Relaxed crystal structures

CaNb2O4 (Pbcm), relaxed in r2SCANh:
{"group": "Pbcm", "cell": {"a": 5.044, "b": 11.878, "c": 5.827}, "sites": [["Ca", "4d", 0.192, 0.0036, 0.25], ["Nb", "4c", 0.344, 0.25, 0], ["Nb", "4d", 0.1595, 0.7464, 0.25], ["O", "4d", 0.486, 0.8562, 0.25], ["O", "4d", 0.4941, 0.6404, 0.25], ["O", "8e", 0.0076, 0.1381, 0.5042]]}

Ca7CdNb16O32 (Cm), relaxed in r2SCANh:
{"group": "Cm", "cell": {"a": 10.087, "b": 11.655, "c": 12.894, "beta": 112.98}, "sites": [["Ca", "2a", 0.0005, 0, 0.0004], ["Ca", "2a", 0.0584, 0, 0.5003], ["Ca", "2a", 0.5, 0, 0], ["Ca", "4b", 0.2457, 0.2518, 0.4933], ["Ca", "4b", 0.3047, 0.25, 0.9929], ["Cd", "2a", 0.5537, 0, 0.4979], ["Nb", "2a", 0.3551, 0, 0.7423], ["Nb", "2a", 0.4458, 0, 0.2435], ["Nb", "2a", 0.8555, 0, 0.7429], ["Nb", "2a", 0.9457, 0, 0.243], ["Nb", "4b", 0.1055, 0.125, 0.7466], ["Nb", "4b", 0.1056, 0.3749, 0.7465], ["Nb", "4b", 0.1992, 0.1253, 0.2472], ["Nb", "4b", 0.1992, 0.3751, 0.2466], ["Nb", "4b", 0.3592, 0.2499, 0.7502], ["Nb", "4b", 0.449, 0.2501, 0.2504], ["O", "2a", 0.0737, 0, 0.8529], ["O", "2a", 0.2259, 0, 0.1379], ["O", "2a", 0.337, 0, 0.3542], ["O", "2a", 0.4715, 0, 0.6361], ["O", "2a", 0.5733, 0, 0.8524], ["O", "2a", 0.7255, 0, 0.1369], ["O", "2a", 0.8371, 0, 0.3527], ["O", "2a", 0.97, 0, 0.6371], ["O", "4b", 0.0793, 0.2501, 0.8563], ["O", "4b", 0.0866, 0.1231, 0.3587], ["O", "4b", 0.0871, 0.3765, 0.3586], ["O", "4b", 0.2171, 0.374, 0.6345], ["O", "4b", 0.2178, 0.1272, 0.6346], ["O", "4b", 0.2309, 0.25, 0.1404], ["O", "4b", 0.3298, 0.1228, 0.8584], ["O", "4b", 0.3297, 0.3771, 0.8586], ["O", "4b", 0.3347, 0.2502, 0.3562], ["O", "4b", 0.4675, 0.2502, 0.6405], ["O", "4b", 0.4749, 0.1268, 0.135], ["O", "4b", 0.4753, 0.3729, 0.1348]]}

Ca7SnNb16O32 (Cm), relaxed in r2SCANh:
{"group": "Cm", "cell": {"a": 10.094, "b": 11.666, "c": 12.983, "beta": 112.83}, "sites": [["Ca", "2a", 0, 0, 0], ["Ca", "2a", 0.0576, 0, 0.5001], ["Ca", "2a", 0.5004, 0, 0.9997], ["Ca", "4b", 0.2466, 0.2527, 0.4933], ["Ca", "4b", 0.3048, 0.2498, 0.9925], ["Sn", "2a", 0.5467, 0, 0.4981], ["Nb", "2a", 0.3553, 0, 0.7443], ["Nb", "2a", 0.4447, 0, 0.2401], ["Nb", "2a", 0.8568, 0, 0.7446], ["Nb", "2a", 0.9455, 0, 0.2422], ["Nb", "4b", 0.106, 0.125, 0.7474], ["Nb", "4b", 0.107, 0.3746, 0.7486], ["Nb", "4b", 0.1978, 0.1255, 0.2447], ["Nb", "4b", 0.1984, 0.375, 0.2442], ["Nb", "4b", 0.3605, 0.2492, 0.752], ["Nb", "4b", 0.4482, 0.2503, 0.248], ["O", "2a", 0.0739, 0, 0.8531], ["O", "2a", 0.2246, 0, 0.136], ["O", "2a", 0.3343, 0, 0.3502], ["O", "2a", 0.4699, 0, 0.6393], ["O", "2a", 0.5737, 0, 0.8533], ["O", "2a", 0.7256, 0, 0.1361], ["O", "2a", 0.8363, 0, 0.3508], ["O", "2a", 0.9706, 0, 0.6383], ["O", "4b", 0.0801, 0.2501, 0.8569], ["O", "4b", 0.0854, 0.3748, 0.3529], ["O", "4b", 0.0864, 0.1236, 0.357], ["O", "4b", 0.2185, 0.1269, 0.6358], ["O", "4b", 0.2222, 0.3704, 0.64], ["O", "4b", 0.2306, 0.2501, 0.139], ["O", "4b", 0.3297, 0.1225, 0.8591], ["O", "4b", 0.3308, 0.3768, 0.8597], ["O", "4b", 0.333, 0.2501, 0.3537], ["O", "4b", 0.4682, 0.2495, 0.642], ["O", "4b", 0.4744, 0.1272, 0.1328], ["O", "4b", 0.4746, 0.3732, 0.1339]]}

Ca7HgNb16O32 (Cm), relaxed in r2SCANh:
{"group": "Cm", "cell": {"a": 10.093, "b": 11.662, "c": 12.943, "beta": 112.78}, "sites": [["Ca", "2a", 0.0004, 0, 0.0001], ["Ca", "2a", 0.0582, 0, 0.5], ["Ca", "2a", 0.5, 0, 0], ["Ca", "4b", 0.2458, 0.2536, 0.4936], ["Ca", "4b", 0.3047, 0.2498, 0.9927], ["Hg", "2a", 0.546, 0, 0.4952], ["Nb", "2a", 0.3557, 0, 0.7434], ["Nb", "2a", 0.4447, 0, 0.2427], ["Nb", "2a", 0.8567, 0, 0.7443], ["Nb", "2a", 0.9449, 0, 0.2424], ["Nb", "4b", 0.1062, 0.125, 0.7472], ["Nb", "4b", 0.1076, 0.3748, 0.7485], ["Nb", "4b", 0.1972, 0.1256, 0.2453], ["Nb", "4b", 0.1982, 0.3752, 0.2453], ["Nb", "4b", 0.3606, 0.2495, 0.7513], ["Nb", "4b", 0.4477, 0.2503, 0.249], ["O", "2a", 0.0743, 0, 0.853], ["O", "2a", 0.2252, 0, 0.1369], ["O", "2a", 0.3287, 0, 0.3498], ["O", "2a", 0.4747, 0, 0.6403], ["O", "2a", 0.5739, 0, 0.8537], ["O", "2a", 0.7252, 0, 0.1366], ["O", "2a", 0.8358, 0, 0.3515], ["O", "2a", 0.9713, 0, 0.6381], ["O", "4b", 0.08, 0.2498, 0.8568], ["O", "4b", 0.0852, 0.1235, 0.3573], ["O", "4b", 0.0865, 0.3737, 0.3547], ["O", "4b", 0.2191, 0.127, 0.6356], ["O", "4b", 0.2204, 0.3729, 0.6388], ["O", "4b", 0.2302, 0.2504, 0.1395], ["O", "4b", 0.3299, 0.1226, 0.8587], ["O", "4b", 0.3311, 0.3767, 0.8597], ["O", "4b", 0.3326, 0.2497, 0.3543], ["O", "4b", 0.4687, 0.2498, 0.642], ["O", "4b", 0.4742, 0.1266, 0.1344], ["O", "4b", 0.4742, 0.3729, 0.1341]]}

Ca7PbNb16O32 (Cm), relaxed in r2SCANh:
{"group": "Cm", "cell": {"a": 10.1, "b": 11.672, "c": 13.014, "beta": 112.8}, "sites": [["Ca", "2a", 0, 0, 0], ["Ca", "2a", 0.0578, 0, 0.5006], ["Ca", "2a", 0.5012, 0, 0.0005], ["Ca", "4b", 0.2492, 0.2496, 0.4936], ["Ca", "4b", 0.3053, 0.2497, 0.9928], ["Pb", "2a", 0.5548, 0, 0.4984], ["Nb", "2a", 0.3562, 0, 0.746], ["Nb", "2a", 0.4447, 0, 0.2395], ["Nb", "2a", 0.8579, 0, 0.7455], ["Nb", "2a", 0.9459, 0, 0.2422], ["Nb", "4b", 0.1066, 0.125, 0.7481], ["Nb", "4b", 0.1079, 0.3747, 0.7499], ["Nb", "4b", 0.1977, 0.1254, 0.2436], ["Nb", "4b", 0.1992, 0.3749, 0.2444], ["Nb", "4b", 0.3613, 0.2491, 0.7529], ["Nb", "4b", 0.4488, 0.2504, 0.2478], ["O", "2a", 0.0745, 0, 0.8535], ["O", "2a", 0.2246, 0, 0.1349], ["O", "2a", 0.331, 0, 0.3466], ["O", "2a", 0.4701, 0, 0.6435], ["O", "2a", 0.5748, 0, 0.8549], ["O", "2a", 0.7263, 0, 0.1367], ["O", "2a", 0.8369, 0, 0.351], ["O", "2a", 0.9711, 0, 0.639], ["O", "4b", 0.0808, 0.25, 0.8576], ["O", "4b", 0.0869, 0.1233, 0.3565], ["O", "4b", 0.0869, 0.3739, 0.3527], ["O", "4b", 0.2194, 0.1266, 0.6369], ["O", "4b", 0.2239, 0.3695, 0.6411], ["O", "4b", 0.2313, 0.2504, 0.1391], ["O", "4b", 0.3301, 0.1226, 0.8599], ["O", "4b", 0.3316, 0.3767, 0.8602], ["O", "4b", 0.3336, 0.2494, 0.3534], ["O", "4b", 0.4692, 0.2489, 0.643], ["O", "4b", 0.4753, 0.1273, 0.1331], ["O", "4b", 0.4747, 0.3732, 0.1338]]}

BaCa7Nb16O32 (Cm), relaxed in r2SCANh:
{"group": "Cm", "cell": {"a": 10.11, "b": 11.68, "c": 13.082, "beta": 112.65}, "sites": [["Ba", "2a", 0, 0, 0], ["Ca", "2a", 0.0565, 0, 0.4997], ["Ca", "2a", 0.5002, 0, 0.0008], ["Ca", "2a", 0.5553, 0, 0.5012], ["Ca", "4b", 0.2437, 0.2506, 0.4929], ["Ca", "4b", 0.2979, 0.2472, 0.9929], ["Nb", "2a", 0.3515, 0, 0.7417], ["Nb", "2a", 0.448, 0, 0.2483], ["Nb", "2a", 0.8487, 0, 0.7367], ["Nb", "2a", 0.9448, 0, 0.2471], ["Nb", "4b", 0.1002, 0.1253, 0.741], ["Nb", "4b", 0.0998, 0.3746, 0.7432], ["Nb", "4b", 0.1984, 0.375, 0.2487], ["Nb", "4b", 0.1998, 0.1253, 0.2523], ["Nb", "4b", 0.3533, 0.2496, 0.7464], ["Nb", "4b", 0.4484, 0.2488, 0.2539], ["O", "2a", 0.069, 0, 0.8402], ["O", "2a", 0.2355, 0, 0.149], ["O", "2a", 0.3377, 0, 0.357], ["O", "2a", 0.4657, 0, 0.6367], ["O", "2a", 0.569, 0, 0.8501], ["O", "2a", 0.7253, 0, 0.1399], ["O", "2a", 0.835, 0, 0.3535], ["O", "2a", 0.9648, 0, 0.6322], ["O", "4b", 0.0742, 0.2484, 0.8519], ["O", "4b", 0.0848, 0.1237, 0.3611], ["O", "4b", 0.0868, 0.3773, 0.3604], ["O", "4b", 0.2122, 0.3722, 0.6318], ["O", "4b", 0.2149, 0.1267, 0.633], ["O", "4b", 0.231, 0.248, 0.1443], ["O", "4b", 0.3184, 0.3735, 0.8494], ["O", "4b", 0.3236, 0.1233, 0.8552], ["O", "4b", 0.3333, 0.2506, 0.358], ["O", "4b", 0.4628, 0.2492, 0.6383], ["O", "4b", 0.4745, 0.368, 0.1442], ["O", "4b", 0.4746, 0.1263, 0.1382]]}

Ca7MgNb16O32 (Cm), relaxed in r2SCANh:
{"group": "Cm", "cell": {"a": 10.077, "b": 11.645, "c": 12.802, "beta": 113.07}, "sites": [["Ca", "2a", 0, 0, 0], ["Ca", "2a", 0.0592, 0, 0.4996], ["Ca", "2a", 0.5009, 0, 0.9989], ["Ca", "4b", 0.2512, 0.2532, 0.507], ["Ca", "4b", 0.3121, 0.2496, 0.0067], ["Mg", "2a", 0.5477, 0, 0.4979], ["Nb", "2a", 0.1145, 0, 0.2598], ["Nb", "2a", 0.2033, 0, 0.756], ["Nb", "2a", 0.6128, 0, 0.2592], ["Nb", "2a", 0.7019, 0, 0.7531], ["Nb", "4b", 0.1092, 0.2506, 0.2513], ["Nb", "4b", 0.1985, 0.2502, 0.7475], ["Nb", "4b", 0.3593, 0.375, 0.2542], ["Nb", "4b", 0.3602, 0.1249, 0.2561], ["Nb", "4b", 0.4522, 0.125, 0.7495], ["Nb", "4b", 0.4524, 0.3752, 0.7517], ["O", "2a", 0.089, 0, 0.8628], ["O", "2a", 0.2222, 0, 0.1493], ["O", "2a", 0.3415, 0, 0.3704], ["O", "2a", 0.4858, 0, 0.6378], ["O", "2a", 0.5876, 0, 0.8593], ["O", "2a", 0.7208, 0, 0.1474], ["O", "2a", 0.8334, 0, 0.3643], ["O", "2a", 0.985, 0, 0.646], ["O", "4b", 0.0821, 0.3768, 0.3706], ["O", "4b", 0.0835, 0.1278, 0.3668], ["O", "4b", 0.0904, 0.2507, 0.8582], ["O", "4b", 0.2233, 0.2498, 0.1444], ["O", "4b", 0.2256, 0.3791, 0.6372], ["O", "4b", 0.2279, 0.1228, 0.6392], ["O", "4b", 0.3274, 0.2511, 0.3612], ["O", "4b", 0.3396, 0.3732, 0.8637], ["O", "4b", 0.3413, 0.1272, 0.864], ["O", "4b", 0.4712, 0.1224, 0.1425], ["O", "4b", 0.4724, 0.377, 0.1422], ["O", "4b", 0.4787, 0.2512, 0.6411]]}

SrCa7Nb16O32 (Cm), relaxed in r2SCANh:
{"group": "Cm", "cell": {"a": 10.098, "b": 11.667, "c": 12.985, "beta": 112.86}, "sites": [["Sr", "2a", 0, 0, 0], ["Ca", "2a", 0.0587, 0, 0.5], ["Ca", "2a", 0.5011, 0, 0.0004], ["Ca", "2a", 0.5581, 0, 0.5007], ["Ca", "4b", 0.2463, 0.2503, 0.4929], ["Ca", "4b", 0.3027, 0.2484, 0.993], ["Nb", "2a", 0.3548, 0, 0.7424], ["Nb", "2a", 0.4478, 0, 0.2453], ["Nb", "2a", 0.8535, 0, 0.74], ["Nb", "2a", 0.9463, 0, 0.2449], ["Nb", "4b", 0.1042, 0.1251, 0.7441], ["Nb", "4b", 0.1041, 0.3748, 0.7452], ["Nb", "4b", 0.1999, 0.375, 0.2475], ["Nb", "4b", 0.2007, 0.1251, 0.2492], ["Nb", "4b", 0.3576, 0.2498, 0.7485], ["Nb", "4b", 0.45, 0.2495, 0.2518], ["O", "2a", 0.0728, 0, 0.847], ["O", "2a", 0.2314, 0, 0.1425], ["O", "2a", 0.3386, 0, 0.3547], ["O", "2a", 0.4691, 0, 0.6369], ["O", "2a", 0.5727, 0, 0.8517], ["O", "2a", 0.7264, 0, 0.1382], ["O", "2a", 0.8374, 0, 0.3531], ["O", "2a", 0.9685, 0, 0.6348], ["O", "4b", 0.0782, 0.2492, 0.8543], ["O", "4b", 0.0871, 0.1233, 0.3596], ["O", "4b", 0.088, 0.3772, 0.3593], ["O", "4b", 0.2163, 0.3726, 0.6334], ["O", "4b", 0.2176, 0.1269, 0.634], ["O", "4b", 0.2321, 0.2491, 0.1421], ["O", "4b", 0.3257, 0.3753, 0.8545], ["O", "4b", 0.3281, 0.123, 0.857], ["O", "4b", 0.3354, 0.2503, 0.357], ["O", "4b", 0.4664, 0.2496, 0.6395], ["O", "4b", 0.4759, 0.1267, 0.1362], ["O", "4b", 0.4757, 0.3705, 0.139]]}
